Relaxed crystal structures

Sr5(PO4)3Br (P63/m), relaxed in r2SCAN:
{"group": "P6_3/m", "cell": {"a": 9.992, "c": 7.206}, "sites": [["Sr", "4f", "1/3", "2/3", 0.0019], ["Sr", "6h", 0.0066, 0.2633, 0.25], ["P", "6h", 0.4099, 0.3724, 0.25], ["O", "6h", 0.1394, 0.6564, 0.25], ["O", "6h", 0.5354, 0.1245, 0.25], ["O", "12i", 0.0909, 0.3595, 0.5762], ["Br", "2b", 0, 0, 0]]}

SrB2O4 (P21/c), relaxed in r2SCAN:
{"group": "P2_1/c", "cell": {"a": 5.369, "b": 11.353, "c": 4.893, "beta": 108.97}, "sites": [["Sr", "4e", 0.3127, 0.8963, 0.6723], ["B", "4e", 0.9623, 0.9154, 0.0507], ["B", "4e", 0.771, 0.7711, 0.3], ["O", "4e", 0.6106, 0.7623, 0.495], ["O", "4e", 0.2091, -0.0108, 0.1393], ["O", "4e", -0.0018, 0.81, 0.907], ["O", "4e", 0.8667, 0.8916, 0.2916]]}

CaB2O4 (P21/c), relaxed in r2SCAN:
{"group": "P2_1/c", "cell": {"a": 5.059, "b": 11.16, "c": 4.835, "beta": 109.13}, "sites": [["Ca", "4e", 0.314, 0.8956, 0.6844], ["B", "4e", 0.9701, 0.9158, 0.0618], ["B", "4e", 0.768, 0.7726, 0.3128], ["O", "4e", 0.5964, 0.7606, 0.5054], ["O", "4e", 0.2267, -0.0078, 0.1369], ["O", "4e", 0.0091, 0.8091, 0.9181], ["O", "4e", 0.8758, 0.8946, 0.3112]]}

Sr3CaB8O16 (P1), relaxed in r2SCAN:
{"group": "P1", "cell": {"a": 5.293, "b": 11.314, "c": 4.875, "alpha": 90.27, "beta": 108.92, "gamma": 89.09}, "sites": [["Ca", "1a", 0.313, 0.896, 0.675], ["Sr", "1a", 0.6824, 0.3935, 0.8201], ["Sr", "1a", 0.6912, 0.0974, 0.3226], ["Sr", "1a", 0.3084, 0.6062, 0.162], ["B", "1a", 0.9807, 0.9113, 0.052], ["B", "1a", 0.0331, 0.4112, 0.4426], ["B", "1a", 0.0454, 0.0799, 0.9436], ["B", "1a", 0.9484, 0.581, 0.5422], ["B", "1a", 0.7714, 0.7745, 0.2972], ["B", "1a", 0.2319, 0.2674, 0.1923], ["B", "1a", 0.2332, 0.2239, 0.692], ["B", "1a", 0.7668, 0.733, 0.7919], ["O", "1a", 0.6054, 0.7718, 0.4908], ["O", "1a", 0.3938, 0.2578, -0.0031], ["O", "1a", 0.3949, 0.2334, 0.4976], ["O", "1a", 0.6047, 0.75, 0.987], ["O", "1a", 0.2274, 0.9841, 0.1323], ["O", "1a", 0.7791, 0.4848, 0.3538], ["O", "1a", 0.7983, 0.0052, 0.8615], ["O", "1a", 0.2009, 0.5069, 0.6364], ["O", "1a", 0.0112, 0.8054, 0.9022], ["O", "1a", 0.9998, 0.3047, 0.5846], ["O", "1a", 1.0053, 0.1857, 0.0857], ["O", "1a", -0.0151, 0.6843, 0.394], ["O", "1a", 0.8977, 0.8892, 0.3039], ["O", "1a", 0.1326, 0.3887, 0.202], ["O", "1a", 0.1425, 0.1018, 0.7011], ["O", "1a", 0.8464, 0.6086, 0.7795]]}
